Relaxed structures from a DFT study of an adlayer of atomic N on N-terminated ε-TaN(10-11)

They can include metastable forms and reference structures, such as a clean host or a free molecule. Learned potentials proposed many of the starting structures, and made any amorphous part.

A slab (N49Ta48), relaxed in rev-vdW-DF2 with the first 56 atoms held:
97
Lattice="10.7408 0 0 0 10.4199 0 0 0 25" pbc="T T F"
N 3.712 1.023 6
N 9.083 3.628 6
N 3.712 6.233 6
N 9.083 8.838 6
Ta 5.541 0 6.553
Ta 0.17 2.605 6.553
Ta 5.541 5.21 6.553
Ta 0.17 7.815 6.553
Ta 2.224 0 6.961
N 7.594 0.559 6.961
Ta 7.594 2.605 6.961
N 2.224 3.164 6.961
Ta 2.224 5.21 6.961
N 7.594 5.769 6.961
Ta 7.594 7.815 6.961
N 2.224 8.374 6.961
Ta 9.648 0 7.369
Ta 4.277 2.605 7.369
Ta 9.648 5.21 7.369
Ta 4.277 7.815 7.369
N 0.735 1.023 7.922
N 6.106 3.628 7.922
N 0.735 6.233 7.922
N 6.106 8.838 7.922
N 5.292 1.023 8.447
N 10.662 3.628 8.447
N 5.292 6.233 8.447
N 10.662 8.838 8.447
Ta 7.12 0 9
Ta 1.75 2.605 9
Ta 7.12 5.21 9
Ta 1.75 7.815 9
Ta 3.803 0 9.408
N 9.174 0.559 9.408
Ta 9.174 2.605 9.408
N 3.803 3.164 9.408
Ta 3.803 5.21 9.408
N 9.174 5.769 9.408
Ta 9.174 7.815 9.408
N 3.803 8.374 9.408
Ta 0.486 0 9.816
Ta 5.857 2.605 9.816
Ta 0.486 5.21 9.816
Ta 5.857 7.815 9.816
N 2.315 1.023 10.369
N 7.685 3.628 10.369
N 2.315 6.233 10.369
N 7.685 8.838 10.369
N 6.872 1.023 10.894
N 1.501 3.628 10.894
N 6.872 6.233 10.894
N 1.501 8.838 10.894
Ta 8.7 0 11.447
Ta 3.33 2.605 11.447
Ta 8.7 5.21 11.447
Ta 3.33 7.815 11.447
Ta 0.016 7.81 11.848
N 0.017 0.564 11.869
Ta 0.015 2.601 11.859
N 5.378 3.149 11.88
Ta 5.387 5.195 11.86
N 0.007 5.768 11.853
N 5.38 8.359 11.865
Ta 5.394 10.404 11.861
Ta 2.067 5.234 12.242
Ta 2.074 0.007 12.283
Ta 7.427 2.598 12.279
Ta 7.436 7.809 12.265
N 3.917 1.02 12.826
N 9.275 3.627 12.809
N 3.892 6.231 12.804
N 9.274 8.84 12.797
N 3.026 3.643 13.205
N 8.418 0.997 13.347
N 8.417 6.214 13.334
N 3.047 8.805 13.33
Ta 10.364 0.047 13.942
Ta 10.36 5.217 13.939
Ta 4.976 7.786 13.934
Ta 4.925 2.589 13.972
N 6.958 3.186 14.33
Ta 6.86 5.209 14.264
N 1.631 5.808 14.314
Ta 1.476 7.819 14.262
N 7 8.379 14.321
Ta 6.869 10.393 14.264
N 1.684 0.624 14.375
Ta 1.65 2.663 14.43
Ta 9.119 2.64 14.609
Ta 9.1 7.85 14.59
Ta 3.743 10.363 14.618
Ta 3.622 5.101 14.681
N 5.336 6.106 15.149
N 5.367 0.916 15.165
N 0.023 3.588 15.167
N 0.003 8.801 15.158
N 3.396 3.306 15.513

A slab (N49Ta48), relaxed in rev-vdW-DF2 with the first 56 atoms held:
97
Lattice="10.7408 0 0 0 10.4199 0 0 0 25" pbc="T T F"
N 3.712 1.023 6
N 9.083 3.628 6
N 3.712 6.233 6
N 9.083 8.838 6
Ta 5.541 0 6.553
Ta 0.17 2.605 6.553
Ta 5.541 5.21 6.553
Ta 0.17 7.815 6.553
Ta 2.224 0 6.961
N 7.594 0.559 6.961
Ta 7.594 2.605 6.961
N 2.224 3.164 6.961
Ta 2.224 5.21 6.961
N 7.594 5.769 6.961
Ta 7.594 7.815 6.961
N 2.224 8.374 6.961
Ta 9.648 0 7.369
Ta 4.277 2.605 7.369
Ta 9.648 5.21 7.369
Ta 4.277 7.815 7.369
N 0.735 1.023 7.922
N 6.106 3.628 7.922
N 0.735 6.233 7.922
N 6.106 8.838 7.922
N 5.292 1.023 8.447
N 10.662 3.628 8.447
N 5.292 6.233 8.447
N 10.662 8.838 8.447
Ta 7.12 0 9
Ta 1.75 2.605 9
Ta 7.12 5.21 9
Ta 1.75 7.815 9
Ta 3.803 0 9.408
N 9.174 0.559 9.408
Ta 9.174 2.605 9.408
N 3.803 3.164 9.408
Ta 3.803 5.21 9.408
N 9.174 5.769 9.408
Ta 9.174 7.815 9.408
N 3.803 8.374 9.408
Ta 0.486 0 9.816
Ta 5.857 2.605 9.816
Ta 0.486 5.21 9.816
Ta 5.857 7.815 9.816
N 2.315 1.023 10.369
N 7.685 3.628 10.369
N 2.315 6.233 10.369
N 7.685 8.838 10.369
N 6.872 1.023 10.894
N 1.501 3.628 10.894
N 6.872 6.233 10.894
N 1.501 8.838 10.894
Ta 8.7 0 11.447
Ta 3.33 2.605 11.447
Ta 8.7 5.21 11.447
Ta 3.33 7.815 11.447
Ta 5.386 10.415 11.848
N 0.01 0.544 11.865
Ta 0.024 2.589 11.861
N 5.387 3.169 11.869
Ta 5.386 5.206 11.859
N 0.007 5.754 11.88
Ta 0.017 7.8 11.86
N 5.377 8.373 11.854
Ta 7.438 7.839 12.242
Ta 7.444 2.611 12.283
Ta 2.057 5.203 12.279
Ta 2.065 10.414 12.265
N 3.904 1.026 12.797
N 9.287 3.626 12.827
N 3.905 6.232 12.809
N 9.262 8.836 12.804
N 8.396 6.248 13.205
N 8.418 0.991 13.33
N 3.048 3.602 13.347
N 3.046 8.819 13.334
Ta 4.993 2.653 13.942
Ta 4.99 7.822 13.939
Ta 10.346 10.391 13.934
Ta 10.296 5.194 13.972
Ta 6.847 0.004 14.262
N 1.63 0.564 14.321
Ta 1.499 2.578 14.263
N 1.588 5.791 14.33
Ta 1.49 7.814 14.264
N 7.001 8.413 14.314
N 7.054 3.229 14.375
Ta 7.02 5.268 14.43
Ta 3.73 0.036 14.59
Ta 9.113 2.548 14.618
Ta 3.749 5.245 14.609
Ta 8.992 7.706 14.681
N 10.706 8.711 15.149
N 5.374 0.987 15.158
N 10.737 3.521 15.166
N 5.394 6.192 15.167
N 8.769 5.91 15.512

A slab (N49Ta48), relaxed in rev-vdW-DF2 with the first 56 atoms held:
97
Lattice="10.7408 0 0 0 10.4199 0 0 0 25" pbc="T T F"
N 3.712 1.023 6
N 9.083 3.628 6
N 3.712 6.233 6
N 9.083 8.838 6
Ta 5.541 0 6.553
Ta 0.17 2.605 6.553
Ta 5.541 5.21 6.553
Ta 0.17 7.815 6.553
Ta 2.224 0 6.961
N 7.594 0.559 6.961
Ta 7.594 2.605 6.961
N 2.224 3.164 6.961
Ta 2.224 5.21 6.961
N 7.594 5.769 6.961
Ta 7.594 7.815 6.961
N 2.224 8.374 6.961
Ta 9.648 0 7.369
Ta 4.277 2.605 7.369
Ta 9.648 5.21 7.369
Ta 4.277 7.815 7.369
N 0.735 1.023 7.922
N 6.106 3.628 7.922
N 0.735 6.233 7.922
N 6.106 8.838 7.922
N 5.292 1.023 8.447
N 10.662 3.628 8.447
N 5.292 6.233 8.447
N 10.662 8.838 8.447
Ta 7.12 0 9
Ta 1.75 2.605 9
Ta 7.12 5.21 9
Ta 1.75 7.815 9
Ta 3.803 0 9.408
N 9.174 0.559 9.408
Ta 9.174 2.605 9.408
N 3.803 3.164 9.408
Ta 3.803 5.21 9.408
N 9.174 5.769 9.408
Ta 9.174 7.815 9.408
N 3.803 8.374 9.408
Ta 0.486 0 9.816
Ta 5.857 2.605 9.816
Ta 0.486 5.21 9.816
Ta 5.857 7.815 9.816
N 2.315 1.023 10.369
N 7.685 3.628 10.369
N 2.315 6.233 10.369
N 7.685 8.838 10.369
N 6.872 1.023 10.894
N 1.501 3.628 10.894
N 6.872 6.233 10.894
N 1.501 8.838 10.894
Ta 8.7 0 11.447
Ta 3.33 2.605 11.447
Ta 8.7 5.21 11.447
Ta 3.33 7.815 11.447
Ta 0.009 2.596 11.834
N 5.381 8.362 11.849
Ta 5.4 10.4 11.849
N 0.011 0.553 11.851
N 5.381 3.151 11.871
Ta 5.39 5.195 11.86
N 0.006 5.765 11.853
Ta 0.017 7.806 11.854
Ta 7.436 2.608 12.272
Ta 2.055 5.226 12.26
Ta 7.438 7.799 12.259
Ta 2.069 10.401 12.271
N 3.925 1.019 12.818
N 9.284 3.624 12.796
N 3.898 6.239 12.796
N 9.263 8.834 12.793
N 8.414 1.012 13.324
N 3.043 3.65 13.283
N 8.426 6.203 13.329
N 3.068 8.834 13.39
Ta 10.321 0.023 13.918
Ta 10.371 5.212 13.934
Ta 4.986 7.811 13.925
Ta 4.986 2.626 14.005
Ta 6.903 10.362 14.23
N 1.556 0.538 14.278
N 7.015 3.219 14.324
Ta 6.87 5.221 14.264
N 1.628 5.819 14.328
Ta 1.488 7.828 14.269
N 7.002 8.334 14.33
Ta 1.577 2.562 14.354
Ta 9.127 2.641 14.605
Ta 3.728 5.209 14.572
Ta 9.094 7.837 14.593
Ta 3.668 0.212 14.677
N 5.528 0.924 15.138
N 0.023 3.568 15.172
N 5.359 6.172 15.162
N 10.725 8.798 15.157
N 3.325 2.194 15.321

A slab (N52Ta48), relaxed in rev-vdW-DF2 with the first 56 atoms held:
100
Lattice="10.7408 0 0 0 10.4199 0 0 0 25" pbc="T T F"
N 3.712 1.023 6
N 9.083 3.628 6
N 3.712 6.233 6
N 9.083 8.838 6
Ta 5.541 0 6.553
Ta 0.17 2.605 6.553
Ta 5.541 5.21 6.553
Ta 0.17 7.815 6.553
Ta 2.224 0 6.961
N 7.594 0.559 6.961
Ta 7.594 2.605 6.961
N 2.224 3.164 6.961
Ta 2.224 5.21 6.961
N 7.594 5.769 6.961
Ta 7.594 7.815 6.961
N 2.224 8.374 6.961
Ta 9.648 0 7.369
Ta 4.277 2.605 7.369
Ta 9.648 5.21 7.369
Ta 4.277 7.815 7.369
N 0.735 1.023 7.922
N 6.106 3.628 7.922
N 0.735 6.233 7.922
N 6.106 8.838 7.922
N 5.292 1.023 8.447
N 10.662 3.628 8.447
N 5.292 6.233 8.447
N 10.662 8.838 8.447
Ta 7.12 0 9
Ta 1.75 2.605 9
Ta 7.12 5.21 9
Ta 1.75 7.815 9
Ta 3.803 0 9.408
N 9.174 0.559 9.408
Ta 9.174 2.605 9.408
N 3.803 3.164 9.408
Ta 3.803 5.21 9.408
N 9.174 5.769 9.408
Ta 9.174 7.815 9.408
N 3.803 8.374 9.408
Ta 0.486 0 9.816
Ta 5.857 2.605 9.816
Ta 0.486 5.21 9.816
Ta 5.857 7.815 9.816
N 2.315 1.023 10.369
N 7.685 3.628 10.369
N 2.315 6.233 10.369
N 7.685 8.838 10.369
N 6.872 1.023 10.894
N 1.501 3.628 10.894
N 6.872 6.233 10.894
N 1.501 8.838 10.894
Ta 8.7 0 11.447
Ta 3.33 2.605 11.447
Ta 8.7 5.21 11.447
Ta 3.33 7.815 11.447
N 0.012 0.555 11.893
Ta 0.015 2.599 11.877
N 5.383 3.16 11.893
Ta 5.385 5.205 11.877
N 0.012 5.765 11.893
Ta 0.015 7.809 11.877
N 5.383 8.37 11.893
Ta 5.385 10.414 11.877
Ta 2.062 0.022 12.26
Ta 7.432 2.627 12.26
Ta 2.062 5.232 12.26
Ta 7.432 7.836 12.26
N 3.907 1.027 12.849
N 9.278 3.632 12.849
N 3.908 6.237 12.849
N 9.278 8.842 12.849
N 8.389 1.037 13.2
N 3.019 3.642 13.2
N 8.389 6.247 13.2
N 3.019 8.852 13.2
Ta 4.942 2.532 13.99
Ta 10.312 5.137 13.991
Ta 4.941 7.742 13.991
Ta 10.312 10.347 13.99
Ta 6.98 0.021 14.38
N 1.635 0.576 14.364
Ta 1.61 2.626 14.38
N 7.006 3.181 14.364
Ta 6.98 5.231 14.38
N 1.635 5.786 14.364
Ta 1.61 7.836 14.38
N 7.006 8.391 14.364
Ta 9.015 2.414 14.7
Ta 3.645 5.019 14.7
Ta 9.015 7.624 14.7
Ta 3.644 10.229 14.7
N 5.352 0.832 15.17
N 10.722 3.437 15.17
N 5.352 6.042 15.17
N 10.722 8.647 15.17
N 8.838 0.609 15.477
N 3.467 3.214 15.477
N 8.839 5.819 15.477
N 3.469 8.424 15.477

A slab (N52Ta48), relaxed in rev-vdW-DF2 with the first 56 atoms held:
100
Lattice="10.7408 0 0 0 10.4199 0 0 0 25" pbc="T T F"
N 3.712 1.023 6
N 9.083 3.628 6
N 3.712 6.233 6
N 9.083 8.838 6
Ta 5.541 0 6.553
Ta 0.17 2.605 6.553
Ta 5.541 5.21 6.553
Ta 0.17 7.815 6.553
Ta 2.224 0 6.961
N 7.594 0.559 6.961
Ta 7.594 2.605 6.961
N 2.224 3.164 6.961
Ta 2.224 5.21 6.961
N 7.594 5.769 6.961
Ta 7.594 7.815 6.961
N 2.224 8.374 6.961
Ta 9.648 0 7.369
Ta 4.277 2.605 7.369
Ta 9.648 5.21 7.369
Ta 4.277 7.815 7.369
N 0.735 1.023 7.922
N 6.106 3.628 7.922
N 0.735 6.233 7.922
N 6.106 8.838 7.922
N 5.292 1.023 8.447
N 10.662 3.628 8.447
N 5.292 6.233 8.447
N 10.662 8.838 8.447
Ta 7.12 0 9
Ta 1.75 2.605 9
Ta 7.12 5.21 9
Ta 1.75 7.815 9
Ta 3.803 0 9.408
N 9.174 0.559 9.408
Ta 9.174 2.605 9.408
N 3.803 3.164 9.408
Ta 3.803 5.21 9.408
N 9.174 5.769 9.408
Ta 9.174 7.815 9.408
N 3.803 8.374 9.408
Ta 0.486 0 9.816
Ta 5.857 2.605 9.816
Ta 0.486 5.21 9.816
Ta 5.857 7.815 9.816
N 2.315 1.023 10.369
N 7.685 3.628 10.369
N 2.315 6.233 10.369
N 7.685 8.838 10.369
N 6.872 1.023 10.894
N 1.501 3.628 10.894
N 6.872 6.233 10.894
N 1.501 8.838 10.894
Ta 8.7 0 11.447
Ta 3.33 2.605 11.447
Ta 8.7 5.21 11.447
Ta 3.33 7.815 11.447
N 0.012 0.555 11.892
Ta 0.015 2.6 11.877
N 5.383 3.16 11.893
Ta 5.385 5.204 11.877
N 0.012 5.765 11.893
Ta 0.015 7.809 11.877
N 5.383 8.37 11.893
Ta 5.385 10.415 11.876
Ta 2.062 0.023 12.26
Ta 7.433 2.627 12.26
Ta 2.062 5.232 12.26
Ta 7.432 7.837 12.26
N 3.908 1.027 12.849
N 9.278 3.632 12.85
N 3.907 6.237 12.849
N 9.277 8.841 12.848
N 8.392 1.036 13.2
N 3.02 3.642 13.2
N 8.39 6.247 13.199
N 3.02 8.852 13.199
Ta 4.942 2.533 13.99
Ta 10.311 5.138 13.991
Ta 4.942 7.743 13.99
Ta 10.313 10.349 13.987
Ta 6.983 0.023 14.383
N 1.637 0.577 14.364
Ta 1.611 2.627 14.381
N 7.007 3.182 14.363
Ta 6.981 5.232 14.38
N 1.636 5.787 14.364
Ta 1.611 7.838 14.38
N 7.006 8.391 14.364
Ta 9.015 2.413 14.701
Ta 3.643 5.02 14.701
Ta 9.013 7.627 14.699
Ta 3.644 10.23 14.7
N 5.351 0.834 15.17
N 10.722 3.439 15.171
N 5.351 6.044 15.17
N 10.721 8.651 15.168
N 8.822 0.61 15.481
N 3.463 3.215 15.477
N 8.838 5.821 15.477
N 3.461 8.424 15.477

A slab (N52Ta48), relaxed in rev-vdW-DF2 with the first 56 atoms held:
100
Lattice="10.7408 0 0 0 10.4199 0 0 0 25" pbc="T T F"
N 3.712 1.023 6
N 9.083 3.628 6
N 3.712 6.233 6
N 9.083 8.838 6
Ta 5.541 0 6.553
Ta 0.17 2.605 6.553
Ta 5.541 5.21 6.553
Ta 0.17 7.815 6.553
Ta 2.224 0 6.961
N 7.594 0.559 6.961
Ta 7.594 2.605 6.961
N 2.224 3.164 6.961
Ta 2.224 5.21 6.961
N 7.594 5.769 6.961
Ta 7.594 7.815 6.961
N 2.224 8.374 6.961
Ta 9.648 0 7.369
Ta 4.277 2.605 7.369
Ta 9.648 5.21 7.369
Ta 4.277 7.815 7.369
N 0.735 1.023 7.922
N 6.106 3.628 7.922
N 0.735 6.233 7.922
N 6.106 8.838 7.922
N 5.292 1.023 8.447
N 10.662 3.628 8.447
N 5.292 6.233 8.447
N 10.662 8.838 8.447
Ta 7.12 0 9
Ta 1.75 2.605 9
Ta 7.12 5.21 9
Ta 1.75 7.815 9
Ta 3.803 0 9.408
N 9.174 0.559 9.408
Ta 9.174 2.605 9.408
N 3.803 3.164 9.408
Ta 3.803 5.21 9.408
N 9.174 5.769 9.408
Ta 9.174 7.815 9.408
N 3.803 8.374 9.408
Ta 0.486 0 9.816
Ta 5.857 2.605 9.816
Ta 0.486 5.21 9.816
Ta 5.857 7.815 9.816
N 2.315 1.023 10.369
N 7.685 3.628 10.369
N 2.315 6.233 10.369
N 7.685 8.838 10.369
N 6.872 1.023 10.894
N 1.501 3.628 10.894
N 6.872 6.233 10.894
N 1.501 8.838 10.894
Ta 8.7 0 11.447
Ta 3.33 2.605 11.447
Ta 8.7 5.21 11.447
Ta 3.33 7.815 11.447
N 0.01 0.553 11.847
Ta 0.018 2.595 11.858
N 5.389 3.158 11.901
Ta 5.384 5.201 11.865
N 0.011 5.78 11.875
Ta 10.74 7.826 11.867
N 5.381 8.363 11.882
Ta 5.387 10.415 11.873
Ta 2.065 0.026 12.255
Ta 7.432 2.607 12.293
Ta 2.065 5.238 12.257
Ta 7.434 7.827 12.265
N 3.896 1.036 12.842
N 9.291 3.621 12.812
N 3.911 6.227 12.831
N 9.278 8.842 12.823
N 3.027 3.646 13.198
N 8.409 6.211 13.22
N 3.012 8.842 13.207
N 8.414 0.989 13.395
Ta 10.325 5.201 13.935
Ta 10.387 0.048 13.968
Ta 4.927 2.546 13.988
Ta 4.924 7.719 13.991
Ta 6.811 10.397 14.242
N 6.926 8.387 14.312
N 1.667 0.601 14.381
Ta 1.642 2.654 14.395
N 6.992 3.194 14.361
Ta 6.997 5.249 14.424
N 1.662 5.838 14.355
Ta 1.614 7.869 14.408
Ta 9.143 2.623 14.613
Ta 3.633 5.04 14.697
Ta 9.008 7.631 14.746
Ta 3.612 10.232 14.705
N 5.308 0.833 15.166
N 0.046 3.555 15.176
N 5.319 6.059 15.185
N 0.043 8.691 15.325
N 3.442 3.227 15.486
N 3.443 8.431 15.492
N 8.555 5.965 15.624
N 9.645 9.475 15.623

A slab (N53Ta48), relaxed in rev-vdW-DF2 with the first 56 atoms held:
101
Lattice="10.7408 0 0 0 10.4199 0 0 0 25" pbc="T T F"
N 3.712 1.023 6
N 9.083 3.628 6
N 3.712 6.233 6
N 9.083 8.838 6
Ta 5.541 0 6.553
Ta 0.17 2.605 6.553
Ta 5.541 5.21 6.553
Ta 0.17 7.815 6.553
Ta 2.224 0 6.961
N 7.594 0.559 6.961
Ta 7.594 2.605 6.961
N 2.224 3.164 6.961
Ta 2.224 5.21 6.961
N 7.594 5.769 6.961
Ta 7.594 7.815 6.961
N 2.224 8.374 6.961
Ta 9.648 0 7.369
Ta 4.277 2.605 7.369
Ta 9.648 5.21 7.369
Ta 4.277 7.815 7.369
N 0.735 1.023 7.922
N 6.106 3.628 7.922
N 0.735 6.233 7.922
N 6.106 8.838 7.922
N 5.292 1.023 8.447
N 10.662 3.628 8.447
N 5.292 6.233 8.447
N 10.662 8.838 8.447
Ta 7.12 0 9
Ta 1.75 2.605 9
Ta 7.12 5.21 9
Ta 1.75 7.815 9
Ta 3.803 0 9.408
N 9.174 0.559 9.408
Ta 9.174 2.605 9.408
N 3.803 3.164 9.408
Ta 3.803 5.21 9.408
N 9.174 5.769 9.408
Ta 9.174 7.815 9.408
N 3.803 8.374 9.408
Ta 0.486 0 9.816
Ta 5.857 2.605 9.816
Ta 0.486 5.21 9.816
Ta 5.857 7.815 9.816
N 2.315 1.023 10.369
N 7.685 3.628 10.369
N 2.315 6.233 10.369
N 7.685 8.838 10.369
N 6.872 1.023 10.894
N 1.501 3.628 10.894
N 6.872 6.233 10.894
N 1.501 8.838 10.894
Ta 8.7 0 11.447
Ta 3.33 2.605 11.447
Ta 8.7 5.21 11.447
Ta 3.33 7.815 11.447
N 5.394 8.316 11.827
N 0.015 0.56 11.896
Ta 0.011 2.599 11.869
N 5.388 3.168 11.886
Ta 5.386 5.207 11.871
N 0.012 5.765 11.882
Ta 0.012 7.808 11.867
Ta 5.379 10.407 11.892
Ta 2.066 0.025 12.272
Ta 7.431 2.622 12.265
Ta 2.062 5.232 12.259
Ta 7.449 7.823 12.264
N 9.28 3.63 12.837
N 9.296 8.842 12.843
N 3.878 1.093 12.85
N 3.897 6.224 12.851
N 8.376 1.028 13.234
N 3.023 3.652 13.2
N 8.404 6.233 13.195
N 2.948 8.835 13.213
N 5.215 9.646 13.83
Ta 4.938 2.551 14.028
Ta 10.329 5.133 13.976
Ta 4.975 7.678 13.986
Ta 10.297 10.355 14.035
N 7.02 3.197 14.346
Ta 6.942 0.081 14.439
N 1.618 0.572 14.363
Ta 1.616 2.63 14.372
Ta 6.986 5.242 14.399
N 1.626 5.775 14.363
Ta 1.58 7.831 14.398
N 7.145 8.348 14.402
Ta 9.034 2.444 14.712
Ta 3.617 5.023 14.722
Ta 9.037 7.587 14.712
Ta 3.618 10.208 14.806
N 10.735 3.46 15.162
N 5.347 6.019 15.216
N 10.702 8.648 15.194
N 5.335 1.056 15.304
N 9.014 0.66 15.512
N 3.353 3.228 15.496
N 8.816 5.755 15.468
N 3.304 8.411 15.533

A slab (N53Ta48), relaxed in rev-vdW-DF2 with the first 56 atoms held:
101
Lattice="10.7408 0 0 0 10.4199 0 0 0 25" pbc="T T F"
N 3.712 1.023 6
N 9.083 3.628 6
N 3.712 6.233 6
N 9.083 8.838 6
Ta 5.541 0 6.553
Ta 0.17 2.605 6.553
Ta 5.541 5.21 6.553
Ta 0.17 7.815 6.553
Ta 2.224 0 6.961
N 7.594 0.559 6.961
Ta 7.594 2.605 6.961
N 2.224 3.164 6.961
Ta 2.224 5.21 6.961
N 7.594 5.769 6.961
Ta 7.594 7.815 6.961
N 2.224 8.374 6.961
Ta 9.648 0 7.369
Ta 4.277 2.605 7.369
Ta 9.648 5.21 7.369
Ta 4.277 7.815 7.369
N 0.735 1.023 7.922
N 6.106 3.628 7.922
N 0.735 6.233 7.922
N 6.106 8.838 7.922
N 5.292 1.023 8.447
N 10.662 3.628 8.447
N 5.292 6.233 8.447
N 10.662 8.838 8.447
Ta 7.12 0 9
Ta 1.75 2.605 9
Ta 7.12 5.21 9
Ta 1.75 7.815 9
Ta 3.803 0 9.408
N 9.174 0.559 9.408
Ta 9.174 2.605 9.408
N 3.803 3.164 9.408
Ta 3.803 5.21 9.408
N 9.174 5.769 9.408
Ta 9.174 7.815 9.408
N 3.803 8.374 9.408
Ta 0.486 0 9.816
Ta 5.857 2.605 9.816
Ta 0.486 5.21 9.816
Ta 5.857 7.815 9.816
N 2.315 1.023 10.369
N 7.685 3.628 10.369
N 2.315 6.233 10.369
N 7.685 8.838 10.369
N 6.872 1.023 10.894
N 1.501 3.628 10.894
N 6.872 6.233 10.894
N 1.501 8.838 10.894
Ta 8.7 0 11.447
Ta 3.33 2.605 11.447
Ta 8.7 5.21 11.447
Ta 3.33 7.815 11.447
Ta 5.375 0.003 11.861
N 0.003 0.558 11.892
Ta 0.011 2.6 11.882
N 5.39 3.16 11.889
Ta 5.389 5.2 11.868
N 0.021 5.766 11.872
Ta 0.012 7.811 11.881
N 5.383 8.368 11.897
Ta 2.074 5.227 12.248
Ta 7.446 7.824 12.239
Ta 2.049 0.023 12.254
Ta 7.441 2.62 12.289
N 3.898 1.028 12.832
N 9.28 3.649 12.831
N 3.904 6.218 12.835
N 9.272 8.84 12.879
N 3.036 3.638 13.195
N 8.422 6.259 13.19
N 3.004 8.861 13.197
N 8.374 1 13.305
Ta 10.354 5.16 13.95
Ta 4.957 2.553 13.97
Ta 4.864 7.696 14.015
Ta 10.33 10.381 14.081
N 1.659 5.78 14.34
N 6.878 8.316 14.285
Ta 6.861 10.407 14.32
N 1.657 0.588 14.357
Ta 1.632 2.648 14.378
N 6.987 3.195 14.366
Ta 6.989 5.229 14.377
Ta 1.582 7.826 14.353
Ta 9.106 2.501 14.747
Ta 3.637 4.998 14.709
Ta 9.038 7.626 14.731
Ta 3.616 10.248 14.694
N 5.299 0.865 15.159
N 0.05 3.549 15.152
N 5.338 6.025 15.177
N 0.009 8.64 15.188
N 3.399 3.203 15.489
N 8.784 5.761 15.454
N 3.538 8.426 15.461
N 7.588 8.872 15.466
N 9.539 0.893 15.623

A slab (N54Ta48), relaxed in rev-vdW-DF2 with the first 56 atoms held:
102
Lattice="10.7408 0 0 0 10.4199 0 0 0 25" pbc="T T F"
N 3.712 1.023 6
N 9.083 3.628 6
N 3.712 6.233 6
N 9.083 8.838 6
Ta 5.541 0 6.553
Ta 0.17 2.605 6.553
Ta 5.541 5.21 6.553
Ta 0.17 7.815 6.553
Ta 2.224 0 6.961
N 7.594 0.559 6.961
Ta 7.594 2.605 6.961
N 2.224 3.164 6.961
Ta 2.224 5.21 6.961
N 7.594 5.769 6.961
Ta 7.594 7.815 6.961
N 2.224 8.374 6.961
Ta 9.648 0 7.369
Ta 4.277 2.605 7.369
Ta 9.648 5.21 7.369
Ta 4.277 7.815 7.369
N 0.735 1.023 7.922
N 6.106 3.628 7.922
N 0.735 6.233 7.922
N 6.106 8.838 7.922
N 5.292 1.023 8.447
N 10.662 3.628 8.447
N 5.292 6.233 8.447
N 10.662 8.838 8.447
Ta 7.12 0 9
Ta 1.75 2.605 9
Ta 7.12 5.21 9
Ta 1.75 7.815 9
Ta 3.803 0 9.408
N 9.174 0.559 9.408
Ta 9.174 2.605 9.408
N 3.803 3.164 9.408
Ta 3.803 5.21 9.408
N 9.174 5.769 9.408
Ta 9.174 7.815 9.408
N 3.803 8.374 9.408
Ta 0.486 0 9.816
Ta 5.857 2.605 9.816
Ta 0.486 5.21 9.816
Ta 5.857 7.815 9.816
N 2.315 1.023 10.369
N 7.685 3.628 10.369
N 2.315 6.233 10.369
N 7.685 8.838 10.369
N 6.872 1.023 10.894
N 1.501 3.628 10.894
N 6.872 6.233 10.894
N 1.501 8.838 10.894
Ta 8.7 0 11.447
Ta 3.33 2.605 11.447
Ta 8.7 5.21 11.447
Ta 3.33 7.815 11.447
N 5.398 8.32 11.821
N 0.021 0.562 11.879
Ta 0.01 2.599 11.874
N 5.39 3.165 11.892
Ta 5.383 5.213 11.863
N 0.004 5.764 11.88
Ta 0.009 7.804 11.87
Ta 5.382 10.404 11.892
Ta 7.443 2.605 12.244
Ta 2.075 0.023 12.262
Ta 2.05 5.234 12.253
Ta 7.452 7.812 12.289
N 3.872 1.081 12.833
N 3.89 6.225 12.837
N 9.297 8.86 12.818
N 9.273 3.626 12.873
N 8.403 1.037 13.223
N 3.008 3.662 13.192
N 2.96 8.833 13.212
N 8.389 6.198 13.281
N 5.207 9.656 13.832
Ta 4.998 7.687 13.962
Ta 10.325 10.37 13.998
Ta 4.857 2.505 14.052
Ta 10.33 5.155 14.06
N 1.637 0.568 14.342
Ta 1.605 2.619 14.349
N 6.878 3.131 14.259
Ta 6.956 0.066 14.425
Ta 6.884 5.199 14.351
N 1.644 5.782 14.361
Ta 1.596 7.842 14.392
N 7.123 8.351 14.405
Ta 9.062 2.44 14.749
Ta 3.593 5.04 14.71
Ta 9.108 7.677 14.735
Ta 3.603 10.186 14.814
N 0.023 3.435 15.182
N 5.308 6.042 15.208
N 0.026 8.744 15.17
N 5.331 1.043 15.309
N 8.968 0.592 15.487
N 3.398 3.226 15.474
N 7.568 3.623 15.475
N 9.46 6.036 15.601
N 3.264 8.411 15.555
